Relaxed surfaces of IrAl2Re2 (I4/mmm)

Miller indices refer to the conventional cell with roughly a = 3.0 Å, c = 15.6 Å. A slab's termination, or an adsorbate's site, needn't be the most stable one. Unless it was free, the lattice is the bulk crystal's, which may come from another functional.

A (105) slab (12 Al, 6 Ir and 12 Re atoms), relaxed in r2SCAN:
30
Lattice="2.9771 0 0 -1.4885 10.7916 0 0 0 25.3768" pbc="T T F"
Al 0 6.746 7.091
Al 0 2.563 7.28
Re 1.489 9.018 7.321
Re 1.489 0.274 7.37
Ir 1.489 4.691 7.405
Al 0 4.669 9.41
Re 0 9.025 9.408
Al 0 0.485 9.51
Ir 1.489 2.562 9.489
Re 1.489 6.889 9.459
Ir 1.489 0.513 11.623
Al 0 2.644 11.576
Re 1.489 4.86 11.611
Re 0 7.013 11.603
Al 1.489 9.204 11.639
Al 0 0.586 13.738
Re 1.489 2.777 13.773
Re 0 4.93 13.766
Al 1.489 7.146 13.801
Ir 0 9.277 13.754
Re 0 2.9 15.918
Ir 0 7.228 15.888
Al 1.489 9.304 15.867
Re 1.489 0.764 15.969
Al 1.489 5.12 15.967
Ir 0 5.098 17.972
Re 0 9.516 18.007
Re 0 0.772 18.056
Al 1.489 7.226 18.097
Al 1.489 3.043 18.286

A (001) slab (8 Al, 4 Ir and 8 Re atoms), relaxed in r2SCAN:
20
Lattice="2.9771 0 0 0 5.9542 0 0 0 30.1488" pbc="T T F"
Ir 0 0 7.54
Al 1.489 1.556 8.744
Al 1.489 4.398 8.744
Re 0 0 10.377
Re 0 2.977 10.425
Re 1.489 1.472 11.944
Re 1.489 4.483 11.944
Al 0 0 13.581
Al 0 2.977 13.562
Ir 1.489 1.492 15.074
Ir 1.489 4.462 15.074
Al 0 0 16.568
Al 0 2.977 16.587
Re 1.489 1.472 18.205
Re 1.489 4.483 18.205
Re 0 2.977 19.724
Re 0 0 19.772
Al 1.489 1.556 21.405
Al 1.489 4.398 21.405
Ir 0 0 22.609

A (110) slab (12 Al, 6 Ir and 12 Re atoms), relaxed in r2SCAN:
30
Lattice="4.2102 0 0 -2.1051 7.8144 0 0 0 25.0456" pbc="T T F"
Al 2.105 1.467 7.131
Al 0 6.348 7.131
Ir 0 0 7.295
Re 0 3.25 7.327
Re 2.105 4.565 7.327
Al 0 1.48 9.339
Al 2.105 6.334 9.339
Ir 2.105 0 9.375
Re 2.105 3.119 9.392
Re 0 4.695 9.392
Ir 0 0 11.463
Al 2.105 1.497 11.487
Re 0 3.11 11.467
Re 2.105 4.705 11.467
Al 0 6.317 11.487
Ir 2.105 0 13.582
Al 0 1.497 13.559
Re 2.105 3.11 13.578
Re 0 4.705 13.578
Al 2.105 6.317 13.559
Ir 0 0 15.67
Al 2.105 1.48 15.707
Re 0 3.119 15.654
Re 2.105 4.695 15.654
Al 0 6.334 15.707
Re 2.105 3.25 17.719
Re 0 4.565 17.719
Ir 2.105 0 17.75
Al 0 1.467 17.915
Al 2.105 6.348 17.915

A (107) slab (12 Al, 6 Ir and 12 Re atoms), relaxed in r2SCAN with the first 12 atoms held:
30
Lattice="2.9771 0 0 -1.4885 13.0245 0 0 0 24.8377" pbc="T T F"
Re 0 9.886 10.433
Al 1.489 12.046 10.832
Ir 1.489 1.116 11.144
Al 0 3.211 11.456
Re 1.489 5.371 11.856
Re 0 7.504 12.219
Al 1.489 9.664 12.619
Ir 0 11.759 12.931
Al 0 0.829 13.243
Re 1.489 2.989 13.642
Re 0 5.122 14.005
Al 1.489 7.282 14.405
Al 0 4.06 7.367
Ir 1.489 6.005 7.699
Al 0 8.048 7.693
Re 1.489 10.164 8.341
Re 0 12.163 8.699
Al 0 1.327 8.968
Ir 1.489 3.409 9.322
Al 0 5.578 9.69
Re 1.489 7.765 10.094
Ir 0 9.382 14.682
Al 1.489 11.433 14.996
Re 1.489 0.634 15.488
Re 0 2.721 15.741
Al 1.489 4.914 16.341
Ir 0 6.985 16.392
Al 1.489 9.043 16.887
Re 0 11.313 17.135
Re 0 0.259 17.511
